Relaxed point defects in InGaAl2N4 (I-42m)

Each is one defect in a periodic cell, named by the atoms that it adds and removes. Nearby atoms may have rearranged, and its site needn't be the most stable one. Unless it was free, the lattice is the bulk crystal's, which may come from another functional.

N in place of one Al atom (Al19Ga10In10N41, charge +3, atomic moments summing to 0.7 μB), loosely relaxed in r2SCAN:
80
Lattice="4.5638 0 9.0597 -9.1276 4.5638 0 -4.5638 -9.1276 0" pbc="T T T"
In -9.146 -4.557 0.009
In -4.524 -4.598 0.01
Ga -6.837 -2.293 0.008
N -10.418 -5.738 1.248
N -3.337 -3.348 1.234
N -1.23 -1.223 1.228
N -7.916 1.224 1.241
N -3.375 1.24 1.228
N -7.866 -3.4 1.257
N -10.372 -1.245 1.252
N -5.788 -1.229 1.257
N -3.723 -7.727 1.421
N -5.533 -6.123 1.432
N -4.873 -7.203 1.974
Al -2.203 -4.489 2.236
Al -2.361 -0.048 2.158
Al -11.446 -4.585 2.343
Al -9.12 -2.302 2.255
Al -4.562 -2.286 2.251
Al -6.86 -0.005 2.253
Al -9.126 2.28 2.251
Al -4.617 2.295 2.256
Al -6.871 -4.566 2.365
N -0.944 1.214 3.011
N -10.22 -3.503 3.249
N -8.087 -5.645 3.267
N -5.608 -3.528 3.267
N -1.027 -3.471 3.283
N -8.08 -1.075 3.257
N -3.486 -1.053 3.264
N 1.036 -1.068 3.276
N -5.636 1.056 3.258
N -3.269 -5.349 3.502
In -2.252 -6.857 4.546
In -6.83 -6.807 4.503
Ga -9.149 -4.566 4.522
In -6.847 -2.264 4.513
In -2.284 -2.287 4.531
Ga -9.123 -0.003 4.517
Ga -4.567 0.005 4.508
Ga 0.059 -0.022 4.53
In -6.853 2.252 4.525
Ga -4.575 -4.492 4.601
N -1.061 -1.032 5.747
N -3.469 1.07 5.727
N -3.519 -8.046 5.755
N -5.62 -5.614 5.776
N -1.062 -5.612 5.776
N -8.074 -3.503 5.751
N -3.498 -3.468 5.837
N 1.052 -3.506 5.771
N -5.619 -1.058 5.768
N -5.637 3.499 5.758
Al -4.58 -6.842 6.792
Al -6.863 -4.551 6.782
Al -2.271 -4.558 6.805
Al -9.13 -2.276 6.751
Al -4.574 -2.255 6.818
Al -0.001 -2.293 6.784
Al -6.846 0.009 6.764
Al -2.284 0.007 6.782
Al 2.255 -0.026 6.753
Al -4.565 2.27 6.752
N -1.222 -7.918 7.77
N -3.338 -5.779 7.825
N -1.203 -3.374 7.848
N -5.837 -3.338 7.848
N -7.926 -1.218 7.776
N -3.329 -1.222 7.817
N 1.211 -1.218 7.792
N -5.773 1.212 7.784
N -1.229 1.233 7.801
N -3.34 3.341 7.789
Ga -2.364 -6.965 8.96
Ga 2.267 -2.302 9.007
Ga -6.871 -2.186 9.026
In -4.553 0 9.047
In -0.05 -0.028 9.031
In -4.636 4.481 8.958
Ga -2.295 2.275 9.053

N in place of one In atom (Al20Ga10In9N41, charge +2), loosely relaxed in r2SCAN:
80
Lattice="4.5638 0 9.0597 -9.1276 4.5638 0 -4.5638 -9.1276 0" pbc="T T T"
In -4.524 -4.522 0.006
Ga -6.856 -2.293 0
In -9.187 -0.063 0.004
In -4.617 0.036 0.003
N -0.024 -0.012 0.013
Ga -6.786 -6.892 0.07
Ga -6.933 2.32 0.068
N -3.664 -8.225 0.924
N -0.919 -0.9 0.917
N -10.363 -5.803 1.244
N -5.768 -5.759 1.243
N -7.922 -3.355 1.245
N -3.262 -3.263 1.242
N -10.456 -1.313 1.232
N -5.791 -1.225 1.25
N -7.946 1.181 1.243
N -3.352 1.231 1.253
Al -4.64 -6.88 2.228
Al -11.484 -4.658 2.21
Al -9.181 -2.329 2.241
Al -2.239 0.092 2.235
Al -9.077 2.296 2.229
Al -6.845 -4.551 2.262
Al -2.297 -4.574 2.252
Al -4.534 -2.248 2.257
Al -6.87 -0.03 2.263
Al -4.578 2.278 2.27
N -3.523 -5.689 3.233
N -10.292 -3.546 3.21
N -1.066 -3.476 3.227
N -3.424 -1.025 3.24
N -8.076 -5.622 3.269
N -5.591 -3.501 3.261
N -8.116 -1.095 3.256
N 1.027 -1.073 3.295
N -5.64 1.046 3.272
N -1.053 1.075 3.316
In -2.299 -6.874 4.533
Ga -9.172 -4.573 4.491
Ga -4.582 -4.589 4.531
In -6.845 -2.289 4.496
In -2.275 -2.282 4.539
Ga -9.141 -0.025 4.522
Ga -4.551 0.024 4.532
In -6.866 2.259 4.53
In -6.866 -6.822 4.554
Ga 0.004 0.003 4.579
N -8.084 -3.52 5.746
N -1.049 -5.71 5.818
N -3.486 -3.55 5.774
N 1.03 -3.514 5.779
N -5.613 -1.073 5.76
N -1.087 -1.032 5.809
N -3.542 1.143 5.844
N -5.653 3.509 5.771
N -3.468 -8.077 5.863
N -5.677 -5.618 5.854
Al -4.577 -6.849 6.831
Al -2.257 -4.607 6.805
Al -6.897 -4.497 6.833
Al -9.059 -2.335 6.827
Al -4.552 -2.305 6.779
Al -0.034 -2.284 6.8
Al -6.855 -0.014 6.772
Al -2.329 0.027 6.818
Al -4.667 2.326 6.844
Al 2.298 -0.07 6.851
N -3.269 -5.872 7.828
N -5.767 -3.371 7.809
N -1.226 -3.36 7.814
N -7.906 -1.226 7.801
N -3.36 -1.232 7.809
N 1.178 -1.211 7.821
N -5.812 1.203 7.809
N -1.315 1.295 7.834
N -0.934 -8.212 8.131
N -3.667 3.632 8.131
Ga -6.908 -2.361 8.984
Ga 2.317 -2.222 8.991
In -4.532 -4.612 9.053

N in place of one In atom (Al20Ga10In9N41, charge -2), loosely relaxed in r2SCAN:
80
Lattice="4.5638 0 9.0597 -9.1276 4.5638 0 -4.5638 -9.1276 0" pbc="T T T"
In -4.539 -4.561 0.004
Ga -2.173 -2.197 0.011
In -9.143 -0.017 0
N -4.681 -8.535 0.669
N -10.35 -5.819 1.245
N -5.798 -5.75 1.24
N -7.917 -3.346 1.238
N -3.303 -3.321 1.229
N -10.397 -1.277 1.23
N -5.769 -1.23 1.23
N -7.896 1.192 1.24
N -3.326 1.229 1.249
N -3.451 -7.995 1.268
N -1.158 -1.211 1.32
Al -4.665 -6.907 2.235
Al -11.426 -4.63 2.249
Al -2.296 -4.581 2.248
Al -9.148 -2.304 2.246
Al -4.533 -2.274 2.243
Al -6.835 -0.013 2.241
Al -2.19 0.039 2.22
Al -9.1 2.284 2.24
Al -6.848 -4.562 2.251
Al -4.552 2.265 2.25
N -3.526 -5.645 3.242
N -10.219 -3.521 3.245
N -1.049 -3.53 3.25
N -8.067 -1.079 3.246
N -8.065 -5.628 3.272
N -5.613 -3.493 3.251
N -3.481 -1.053 3.251
N 1.068 -1.089 3.302
N -5.62 1.041 3.267
N -1.086 1.07 3.366
In -2.305 -6.856 4.521
Ga -9.14 -4.568 4.52
Ga -4.561 -4.573 4.505
In -6.839 -2.29 4.513
In -2.263 -2.283 4.49
Ga -9.121 -0.01 4.508
Ga -4.543 -0.016 4.514
Ga 0.001 -0.007 4.547
In -6.823 2.266 4.539
In -2.304 2.293 4.586
N -1.058 -5.613 5.739
N -8.063 -3.496 5.74
N -3.505 -8.081 5.774
N -5.604 -5.606 5.77
N -3.492 -3.5 5.755
N 1.071 -3.52 5.776
N -5.623 -1.072 5.771
N -1.056 -1.09 5.788
N -3.519 1.028 5.783
N -5.618 3.491 5.765
Al -4.557 -6.848 6.791
Al -6.898 -4.594 6.817
Al -2.279 -4.579 6.782
Al -9.142 -2.313 6.788
Al -4.564 -2.299 6.781
Al 0.024 -2.289 6.801
Al -6.835 -0.008 6.8
Al -2.279 -0.009 6.796
Al 2.339 0.017 6.818
Al -4.537 2.32 6.837
N -1.264 -7.826 7.696
N -3.294 3.296 7.74
N -3.346 -5.778 7.8
N -5.786 -3.358 7.789
N -1.207 -3.356 7.799
N -7.907 -1.238 7.799
N -3.347 -1.241 7.805
N 1.253 -1.229 7.801
N -5.78 1.211 7.807
N -1.202 1.195 7.802
Ga -2.198 -6.91 9.037
In -4.573 -4.595 9.046
Ga -6.894 -2.362 9.025
Ga -2.274 -2.296 9.048
In 0.035 0.008 9.048
Ga -2.341 2.314 9.009

N in place of one In atom (Al20Ga10In9N41, charge -4), loosely relaxed in r2SCAN:
80
Lattice="4.5638 0 9.0597 -9.1276 4.5638 0 -4.5638 -9.1276 0" pbc="T T T"
Ga -11.462 -2.345 0.027
In -9.117 0.056 0.013
N -1.636 -0.608 0.59
N -5.793 -5.778 1.238
N -3.347 -3.35 1.211
N -7.898 -3.339 1.232
N -10.312 -1.208 1.228
N -5.756 -1.233 1.211
N -3.301 -7.867 1.31
N -10.369 -5.747 1.263
N -7.795 1.169 1.257
N -3.436 1.364 1.278
N -1.182 -1.531 1.678
Al -4.556 -6.891 2.201
Al -6.846 -4.575 2.245
Al -11.457 -4.534 2.235
Al -2.244 -4.548 2.235
Al -4.551 -2.284 2.222
Al -2.291 0.021 2.17
Al -9.118 -2.278 2.254
Al -6.774 -0.025 2.26
Al -8.951 2.202 2.342
Al -4.61 2.345 2.282
N -5.622 -3.501 3.248
N -3.576 -1.036 3.25
N -8.069 -5.59 3.3
N -3.494 -5.6 3.251
N -0.986 -3.601 3.315
N -10.159 -3.489 3.284
N -8.008 -1.088 3.268
N -5.625 1.078 3.309
N -1.085 1.079 3.261
N -7.97 3.48 3.36
In -2.26 -2.264 4.363
In -6.842 -6.838 4.533
In -2.29 -6.843 4.516
Ga -4.547 -4.558 4.503
In -6.816 -2.303 4.542
Ga -9.091 -0.061 4.545
Ga -4.555 0.012 4.539
Ga -0.014 -0.004 4.482
Ga -9.121 -4.534 4.557
In -6.798 2.288 4.626
N -3.535 -8.056 5.729
N -3.485 -3.466 5.731
N -1.118 -1.076 5.704
N -5.614 -5.596 5.758
N -1.054 -5.62 5.764
N -8.045 -3.48 5.785
N 1.069 -3.542 5.782
N -5.618 -1.057 5.787
N -3.506 1.067 5.784
N -5.583 3.526 5.804
Al -0.061 -2.297 6.71
Al -0.027 -6.88 6.83
Al -4.564 -6.844 6.779
Al -6.882 -4.576 6.847
Al -2.297 -4.572 6.759
Al -4.547 -2.277 6.786
Al -6.838 -0.007 6.815
Al -2.268 0.008 6.782
Al 2.311 0.027 6.824
Al -4.523 2.359 6.868
N 1.127 -1.245 7.616
N -1.309 -7.806 7.682
N -3.367 -5.756 7.784
N -1.243 -3.354 7.774
N -5.769 -3.324 7.795
N -7.898 -1.224 7.803
N -3.341 -1.204 7.802
N -5.781 1.232 7.794
N -1.182 1.194 7.803
N -3.27 3.31 7.779
Ga -2.239 -6.922 9.036
In -4.576 -4.576 9.049
In -0.011 -4.578 9.038
Ga -2.274 -2.272 9.035
Ga 2.251 -2.207 8.981
Ga -2.291 2.327 9.031
In 0.121 -0.007 9.056

N in place of one In atom (Al20Ga10In9N41, charge +1, atomic moments summing to 0.8 μB), loosely relaxed in r2SCAN:
80
Lattice="4.5638 0 9.0597 -9.1276 4.5638 0 -4.5638 -9.1276 0" pbc="T T T"
In -9.13 -4.588 0.01
Ga -6.852 -2.292 0.002
In -9.186 -0.074 0.022
Ga -6.888 2.27 0.094
N -8.948 4.359 0.199
N -12.715 -3.77 0.999
N -0.815 -0.998 1.002
N -5.778 -5.772 1.216
N -7.922 -3.35 1.25
N -3.258 -3.255 1.23
N -10.469 -1.328 1.239
N -5.776 -1.228 1.243
N -3.323 1.231 1.229
N -10.333 -5.829 1.272
N -7.923 1.142 1.265
Al -4.645 -6.906 2.2
Al -6.841 -4.562 2.249
Al -2.308 -4.577 2.244
Al -2.209 0.073 2.203
Al -11.44 -4.686 2.264
Al -9.176 -2.328 2.255
Al -4.529 -2.25 2.252
Al -6.844 -0.047 2.278
Al -9.051 2.261 2.262
Al -4.543 2.256 2.274
N -3.546 -5.688 3.212
N -10.271 -3.544 3.238
N -1.072 -3.486 3.222
N -3.417 -1.024 3.23
N -8.064 -5.625 3.273
N -5.6 -3.496 3.251
N -8.104 -1.097 3.262
N 1.054 -1.104 3.333
N -5.617 1.035 3.284
N -1.057 1.061 3.3
In -2.317 -6.86 4.528
Ga -9.16 -4.577 4.512
Ga -4.601 -4.587 4.522
Ga -0.012 -4.568 4.509
In -6.852 -2.299 4.514
In -2.276 -2.282 4.53
Ga -4.532 0.018 4.543
In -2.301 2.289 4.545
Ga -0.011 -0.009 4.562
In -6.824 2.252 4.567
N -1.085 -5.62 5.746
N -3.547 -8.049 5.799
N -5.717 -5.599 5.844
N -8.104 -3.503 5.762
N -3.514 -3.522 5.753
N 1.043 -3.515 5.784
N -5.616 -1.07 5.761
N -1.093 -1.046 5.808
N -5.638 3.519 5.801
N -3.534 1.141 5.86
Al -0.043 -6.858 6.793
Al -4.606 -6.823 6.814
Al -2.291 -4.571 6.787
Al -4.57 -2.3 6.784
Al -0.013 -2.278 6.8
Al -6.86 -0.023 6.785
Al -2.323 0.018 6.826
Al 2.281 0.037 6.819
Al -6.931 -4.493 6.86
Al -4.652 2.338 6.886
N -1.24 -7.887 7.782
N -3.358 -5.781 7.798
N -5.789 -3.357 7.813
N -1.229 -3.346 7.806
N -7.933 -1.236 7.796
N -3.367 -1.237 7.814
N 1.21 -1.196 7.806
N -5.802 1.189 7.823
N -1.296 1.274 7.836
N -3.597 3.571 8.24
Ga -2.252 -6.859 9.018
Ga -6.95 -2.387 8.996
Ga 2.356 -2.199 8.997
In 0.031 -4.521 9.056
In -0.021 0.028 9.055

N in place of one In atom (Al20Ga10In9N41, charge -1, atomic moments summing to 0.7 μB), loosely relaxed in r2SCAN:
80
Lattice="4.5638 0 9.0597 -9.1276 4.5638 0 -4.5638 -9.1276 0" pbc="T T T"
In -4.514 -4.536 0.008
In -9.159 -0.054 0.005
N -0.393 0.395 0.893
N -3.618 -8.209 1.248
N -10.355 -5.83 1.243
N -5.77 -5.764 1.23
N -7.914 -3.352 1.236
N -3.233 -3.255 1.219
N -10.448 -1.321 1.22
N -5.76 -1.228 1.225
N -0.917 -0.955 1.245
N -7.897 1.183 1.223
N -3.322 1.242 1.238
Al -6.837 -4.566 2.24
Al -2.279 -4.572 2.233
Al -9.163 -2.321 2.235
Al -4.515 -2.254 2.234
Al -6.834 -0.021 2.232
Al -4.553 2.267 2.247
Al -4.656 -6.878 2.276
Al -11.443 -4.679 2.266
Al -2.223 0.108 2.269
Al -9.027 2.289 2.254
N -3.508 -5.644 3.226
N -10.245 -3.535 3.226
N -5.588 -3.489 3.231
N -1.041 -3.485 3.209
N -8.085 -1.079 3.229
N -3.439 -1.044 3.237
N -8.059 -5.626 3.262
N -5.612 1.028 3.261
N 1.08 -1.111 3.351
N -1.08 1.096 3.395
In -2.293 -6.857 4.523
Ga -9.142 -4.569 4.506
Ga -4.561 -4.57 4.505
In -6.841 -2.29 4.491
In -2.255 -2.283 4.512
Ga -9.116 0.005 4.496
Ga -4.534 -0.015 4.515
Ga 0.005 -0.007 4.566
In -6.796 2.242 4.562
In -2.317 2.313 4.603
N -1.059 -5.6 5.725
N -8.066 -3.492 5.723
N -3.503 -8.069 5.772
N -5.606 -5.596 5.775
N -3.492 -3.501 5.756
N 1.073 -3.525 5.782
N -5.621 -1.077 5.762
N -1.052 -1.087 5.799
N -3.515 1.03 5.787
N -5.608 3.491 5.761
Al -4.555 -6.84 6.788
Al -6.911 -4.59 6.815
Al -2.272 -4.574 6.785
Al -9.151 -2.312 6.774
Al -4.579 -2.307 6.789
Al 0.03 -2.288 6.804
Al -6.833 -0.017 6.8
Al -2.283 -0.012 6.801
Al 2.345 0.031 6.794
Al -4.527 2.323 6.831
N -1.235 -7.862 7.706
N -3.336 -5.777 7.799
N -5.81 -3.368 7.805
N -1.198 -3.352 7.806
N -7.923 -1.237 7.794
N -3.353 -1.248 7.805
N 1.263 -1.203 7.795
N -5.763 1.214 7.811
N -1.205 1.203 7.792
N -3.325 3.324 7.771
Ga -2.19 -6.905 9.011
In -4.574 -4.601 9.047
Ga -6.983 -2.414 9.014
Ga -2.274 -2.297 9.049
Ga 2.418 -2.157 9.016
In 0.027 0.022 9.042
Ga -2.336 2.31 8.995

N in place of one In atom (Al20Ga10In9N41, charge -3, atomic moments summing to 0.7 μB), loosely relaxed in r2SCAN:
80
Lattice="4.5638 0 9.0597 -9.1276 4.5638 0 -4.5638 -9.1276 0" pbc="T T T"
Ga -11.472 -2.355 0.03
N -1.735 -0.86 0.712
N -5.791 -5.766 1.234
N -7.895 -3.334 1.232
N -3.305 -3.343 1.192
N -10.318 -1.215 1.225
N -5.743 -1.23 1.209
N -7.82 1.166 1.244
N -3.32 -7.867 1.318
N -10.369 -5.756 1.258
N -3.41 1.349 1.269
N -0.999 -1.237 1.786
Al -4.55 -6.861 2.215
Al -6.842 -4.565 2.243
Al -2.248 -4.568 2.231
Al -11.46 -4.536 2.232
Al -9.122 -2.282 2.25
Al -4.528 -2.277 2.217
Al -2.29 0.093 2.225
Al -6.783 -0.03 2.256
Al -4.6 2.342 2.275
Al -8.928 2.172 2.376
N -5.605 -3.494 3.237
N -3.534 -1.037 3.243
N -8.07 -5.587 3.291
N -3.491 -5.584 3.256
N -1.005 -3.578 3.291
N -10.165 -3.491 3.278
N -8.022 -1.083 3.266
N -5.617 1.067 3.291
N -1.083 1.147 3.293
N -7.965 3.474 3.366
In -2.266 -2.271 4.41
In -2.293 -6.842 4.505
Ga -4.548 -4.55 4.509
Ga -9.129 -4.536 4.548
In -6.826 -2.316 4.527
Ga -9.108 -0.061 4.543
Ga -4.549 0.001 4.529
Ga -0.013 0.011 4.471
In -6.851 -6.801 4.56
In -6.786 2.274 4.616
N -3.531 -8.051 5.734
N -3.481 -3.472 5.743
N -1.105 -1.064 5.706
N -5.611 -5.575 5.775
N -1.058 -5.633 5.772
N -8.054 -3.488 5.78
N 1.062 -3.538 5.779
N -5.615 -1.077 5.765
N -3.509 1.065 5.774
N -5.597 3.524 5.801
Al -0.064 -2.29 6.71
Al -0.033 -6.904 6.84
Al -4.564 -6.832 6.775
Al -2.292 -4.573 6.766
Al -4.552 -2.286 6.787
Al -6.846 -0.047 6.782
Al -2.27 0.014 6.773
Al 2.303 0.041 6.807
Al -4.522 2.349 6.846
Al -6.89 -4.57 6.855
N 1.116 -1.22 7.64
N -1.289 -7.858 7.74
N -5.772 1.183 7.747
N -3.362 -5.754 7.789
N -1.232 -3.352 7.779
N -5.775 -3.324 7.801
N -7.903 -1.24 7.798
N -3.332 -1.212 7.791
N -1.193 1.209 7.794
N -3.294 3.312 7.778
Ga 2.183 -2.307 8.821
Ga -2.244 -6.889 9.023
In -0.001 -4.587 9.033
Ga -2.27 -2.276 9.034
In 0.081 0.026 9.049
Ga -2.306 2.337 9.026
In -4.578 -4.568 9.052
In -4.551 0.017 9.054

N in place of one In atom (Al20Ga10In9N41, charge +3, atomic moments summing to 0.7 μB), loosely relaxed in r2SCAN:
80
Lattice="4.5638 0 9.0597 -9.1276 4.5638 0 -4.5638 -9.1276 0" pbc="T T T"
Ga -6.854 -2.295 0.001
Ga -6.817 -6.896 0.097
Ga -6.928 2.31 0.097
N -0.934 -0.913 0.776
N -10.377 -5.766 1.246
N -7.912 -3.353 1.249
N -3.287 -3.295 1.249
N -5.792 -1.231 1.249
N -7.931 1.179 1.248
N -3.392 1.229 1.24
N -5.753 -5.787 1.25
N -10.374 -1.237 1.269
N -3.251 -7.802 1.351
Al -2.285 0.122 2.235
Al -9.046 2.274 2.24
Al -4.564 -6.806 2.306
Al -11.403 -4.572 2.291
Al -6.843 -4.557 2.258
Al -2.272 -4.553 2.281
Al -9.138 -2.303 2.266
Al -4.549 -2.259 2.256
Al -6.856 -0.035 2.266
Al -4.595 2.289 2.27
N -1.054 -3.446 3.246
N -3.428 -1.035 3.222
N -8.069 -5.631 3.262
N -3.493 -5.606 3.315
N -10.2 -3.51 3.286
N -5.596 -3.509 3.264
N -8.088 -1.074 3.278
N 1.028 -1.044 3.265
N -5.637 1.046 3.266
N -1.048 1.075 3.281
In -2.28 -6.857 4.543
In -6.86 -6.827 4.538
Ga -9.141 -4.582 4.499
In -6.837 -2.29 4.489
In -2.291 -2.277 4.548
Ga -9.137 -0.02 4.528
Ga -4.555 0.003 4.508
In -6.894 2.24 4.491
Ga -4.578 -4.557 4.562
Ga -0.023 -0.002 4.55
N -8.07 -3.531 5.745
N -5.671 3.491 5.745
N -3.501 -8.071 5.83
N -1.036 -5.706 5.835
N -3.484 -3.539 5.804
N 1.031 -3.51 5.784
N -5.612 -1.082 5.757
N -1.093 -1.03 5.805
N -3.539 1.112 5.807
N -5.685 -5.615 5.854
Al -4.714 2.235 6.744
Al -4.588 -6.846 6.828
Al -2.256 -4.609 6.816
Al -6.876 -4.474 6.806
Al -9.029 -2.333 6.793
Al -4.551 -2.301 6.791
Al -0.062 -2.298 6.786
Al 2.206 -0.117 6.751
Al -6.87 -0.043 6.756
Al -2.334 0.021 6.813
N -3.262 -5.891 7.829
N -5.774 -3.368 7.829
N -1.229 -3.367 7.822
N -7.901 -1.252 7.816
N -3.355 -1.232 7.811
N 1.149 -1.218 7.815
N -5.825 1.178 7.8
N -1.338 1.312 7.829
N -0.948 -8.367 8.118
N -3.825 3.615 8.118
N 4.218 -0.331 8.742
Ga 2.197 -2.337 8.94
Ga -6.83 -2.29 9.041
In -4.52 -4.604 9.057
In 0.017 -4.555 9.058
In -4.587 -0.046 9.059
In -0.088 0.033 9.056

Ga in place of one N atom (Al20Ga11In10N39, charge +2), loosely relaxed in r2SCAN:
80
Lattice="4.5638 0 9.0597 -9.1276 4.5638 0 -4.5638 -9.1276 0" pbc="T T T"
In -4.559 -4.556 0.016
In -13.525 -4.475 0.002
Ga -2.261 -2.235 0.001
N -10.257 -5.938 1.173
N -7.954 -3.337 1.212
N -3.346 -3.3 1.238
N -10.535 -1.346 1.248
N -5.799 -1.225 1.237
N -1.135 -1.161 1.225
N -7.927 1.187 1.219
N -3.295 1.183 1.227
N -5.853 -5.726 1.268
Ga -11.91 -2.817 1.799
Al -9.119 -2.295 2.226
Al -6.859 -0.017 2.237
Al -4.493 2.179 2.244
Al -9.126 2.261 2.226
Al -6.91 -4.508 2.267
Al -2.348 -4.491 2.286
Al -4.583 -2.266 2.26
Al -2.254 -0.005 2.254
Al -4.828 -6.612 2.547
Al -11.158 -5.04 2.453
N -10.292 -3.522 3.169
N -1.054 -3.508 3.229
N -8.115 -1.071 3.238
N -8.113 -5.626 3.271
N -5.669 -3.476 3.281
N -3.493 -1.066 3.255
N 1.063 -1.132 3.301
N -5.633 1.042 3.264
N -3.542 -5.457 3.391
N -1.129 1.072 3.352
Ga -0.027 -4.566 4.499
In -2.25 -2.272 4.493
In -6.876 -2.247 4.524
Ga -4.554 -0.019 4.51
Ga 0.001 -0.001 4.54
In -2.355 -6.806 4.575
Ga -9.128 -4.602 4.569
Ga -4.608 -4.446 4.612
In -6.84 2.194 4.602
In -2.368 2.271 4.602
N -1.076 -5.623 5.746
N -3.489 -8.089 5.781
N -5.622 -5.647 5.754
N -8.09 -3.502 5.756
N -3.451 -3.456 5.775
N 1.021 -3.526 5.773
N -1.057 -1.071 5.773
N -5.635 -1.049 5.766
N -3.544 1.029 5.806
N -5.636 3.488 5.787
Al -6.849 -4.612 6.736
Al -4.497 -2.243 6.728
Al -4.562 -6.865 6.782
Al -0.042 -6.844 6.753
Al -2.276 -4.552 6.786
Al -0.01 -2.285 6.8
Al -6.853 0.026 6.763
Al -2.28 -0.017 6.786
Al 2.29 -0.009 6.82
Al -4.577 2.263 6.821
N -5.664 -3.412 7.617
N -7.954 -1.182 7.72
N -1.188 -7.906 7.823
N -3.325 -5.806 7.774
N -1.217 -3.355 7.813
N -3.35 -1.216 7.819
N 1.227 -1.23 7.799
N -5.811 1.209 7.822
N -1.204 1.187 7.773
N -3.32 3.309 7.775
Ga -6.801 -2.349 8.616
Ga -2.273 -6.851 9.05
In -4.554 -4.595 9.007
Ga -2.279 -2.287 9.042
In -4.605 -0.027 9.044
In 0.005 -0.016 9.05
Ga -2.289 2.206 8.995

Ga in place of one N atom (Al20Ga11In10N39, charge +4), loosely relaxed in r2SCAN:
80
Lattice="4.5638 0 9.0597 -9.1276 4.5638 0 -4.5638 -9.1276 0" pbc="T T T"
In -4.522 -9.088 0.052
N -10.273 -5.895 1.191
N -5.902 -5.711 1.196
N -7.942 -3.33 1.21
N -3.351 -3.317 1.236
N -10.435 -1.298 1.211
N -5.8 -1.235 1.243
N -7.913 1.199 1.244
N -3.312 1.183 1.228
N -1.181 -1.205 1.263
Ga -2.634 -7.19 1.937
Al -6.925 -4.506 2.247
Al -2.297 -4.472 2.226
Al -9.053 -2.27 2.233
Al -4.511 2.19 2.246
Al -4.577 -2.272 2.254
Al -6.838 -0.014 2.251
Al -2.304 -0.035 2.256
Al -9.13 2.246 2.252
Al -5.023 -6.622 2.474
Al -11.177 -5.009 2.468
N -3.477 -5.757 3.146
N -10.318 -3.466 3.159
N -1.064 -3.539 3.248
N -8.112 -5.618 3.265
N -5.625 -3.541 3.256
N -8.075 -1.074 3.263
N -3.515 -1.075 3.277
N 1.052 -1.115 3.305
N -5.626 1.05 3.275
N -1.119 1.042 3.314
In -6.835 -2.276 4.515
In -2.258 -2.277 4.495
Ga -9.13 -0.012 4.508
Ga -4.567 -0.013 4.528
Ga -9.102 -4.609 4.584
Ga -4.624 -4.529 4.569
Ga -0.006 -0.018 4.551
In -6.836 2.205 4.598
In -2.386 2.256 4.597
In -2.307 -6.851 4.697
N -5.636 -5.66 5.747
N -3.468 -3.532 5.718
N -3.517 -8.104 5.804
N -1.05 -5.618 5.77
N -8.076 -3.495 5.756
N 1.024 -3.517 5.769
N -5.631 -1.071 5.779
N -1.072 -1.072 5.765
N -3.549 1.045 5.823
N -5.637 3.508 5.784
Al -4.499 -2.289 6.708
Al -6.846 0.047 6.743
Al -4.592 -6.875 6.797
Al -0.014 -6.849 6.772
Al -6.857 -4.593 6.754
Al -2.277 -4.564 6.787
Al -0.016 -2.282 6.789
Al -2.283 -0.021 6.783
Al 2.28 -0.023 6.832
Al -4.581 2.295 6.828
N -5.718 -3.397 7.697
N -7.951 -1.165 7.739
N -1.185 -7.903 7.832
N -3.351 -5.805 7.758
N -1.234 -3.348 7.792
N -3.348 -1.251 7.788
N 1.216 -1.236 7.805
N -5.803 1.22 7.816
N -1.237 1.194 7.792
N -3.334 3.371 7.837
Ga -6.652 -2.112 8.618
Ga -2.325 -6.863 9.018
In -4.54 -4.596 9.026
Ga -2.272 -2.283 9.036
In -4.511 0.034 8.99
In -0.013 -0.021 9.048
Ga -2.285 2.232 9.027
In -0.018 -4.525 9.052
Ga 2.287 -2.251 9.051

Ga in place of one N atom (Al20Ga11In10N39, charge -2), loosely relaxed in r2SCAN:
80
Lattice="4.5638 0 9.0597 -9.1276 4.5638 0 -4.5638 -9.1276 0" pbc="T T T"
In -4.565 -4.683 0.01
In -9.183 -4.524 0.011
Ga -6.813 2.303 -0.001
N -3.401 -3.377 1.227
N -7.947 -3.293 1.243
N -5.786 -1.227 1.242
N -10.27 -1.109 1.224
N -3.299 1.161 1.238
Ga -3.283 -7.833 1.286
N -10.204 -5.915 1.263
N -5.968 -5.683 1.265
N -1.273 -1.32 1.253
N -7.851 1.244 1.255
Al -2.31 -4.565 2.238
Al -9.108 2.271 2.25
Al -6.943 -4.494 2.297
Al -4.589 -2.309 2.259
Al -9.149 -2.25 2.255
Al -6.83 -0.003 2.264
Al -2.257 -0.041 2.252
Al -4.467 2.208 2.285
Al -4.809 -6.676 2.398
Al -11.214 -4.764 2.399
N -8.061 -5.65 3.332
N -3.568 -5.499 3.342
N -5.681 -3.472 3.307
N -1.056 -3.517 3.251
N 1.09 -1.166 3.35
N -3.505 -1.102 3.257
N -8.055 -1.042 3.286
N -5.583 1.026 3.282
N -10.052 -3.527 3.364
N -1.174 1.056 3.365
In -2.338 -6.875 4.41
Ga -0.028 -4.57 4.52
In -2.242 -2.29 4.492
Ga -4.526 -0.034 4.511
Ga 0.004 -0.007 4.494
Ga -9.077 -4.577 4.612
Ga -4.583 -4.484 4.59
In -6.877 -2.255 4.576
In -6.807 2.219 4.559
In -2.309 2.291 4.636
N -3.527 -8.066 5.739
N -1.107 -5.645 5.73
N -5.614 -5.6 5.806
N -8.048 -3.504 5.836
N -3.453 -3.455 5.777
N 1.04 -3.496 5.761
N -1.052 -1.072 5.774
N -5.601 -1.036 5.766
N -3.52 1.014 5.801
N -5.622 3.481 5.802
Al -6.844 0.039 6.74
Al -4.547 -6.837 6.784
Al -0.039 -6.848 6.773
Al -2.288 -4.575 6.781
Al -6.833 -4.547 6.836
Al -0.015 -2.304 6.79
Al -4.492 -2.237 6.753
Al -2.251 -0.004 6.787
Al 2.241 -0.003 6.755
Al -4.562 2.251 6.795
N -7.922 -1.143 7.639
N -1.311 -7.897 7.724
N -5.671 -3.313 7.674
N -3.313 3.269 7.742
N -3.368 -5.764 7.807
N -1.213 -3.378 7.814
N -3.3 -1.2 7.805
N 1.208 -1.241 7.787
N -5.793 1.216 7.794
N -1.194 1.215 7.793
Ga -6.742 -2.157 8.839
Ga -2.3 -6.848 9.043
Ga -2.274 -2.302 9.048
In 4.492 -0.055 8.986
In -4.502 0.055 9.042
Ga 2.241 -2.326 9.053
In 0.007 -0.012 9.051
